Relaxed crystal structures

Sb2SiTe4 (R-3m), relaxed in r2SCAN+rVV10:
{"group": "R-3m", "cell": {"a": 4.22, "c": 41.272}, "sites": [["Sb", "6c", 0, 0, 0.4215], ["Si", "3a", 0, 0, 0], ["Te", "6c", 0, 0, 0.13], ["Te", "6c", 0, 0, 0.2947]]}
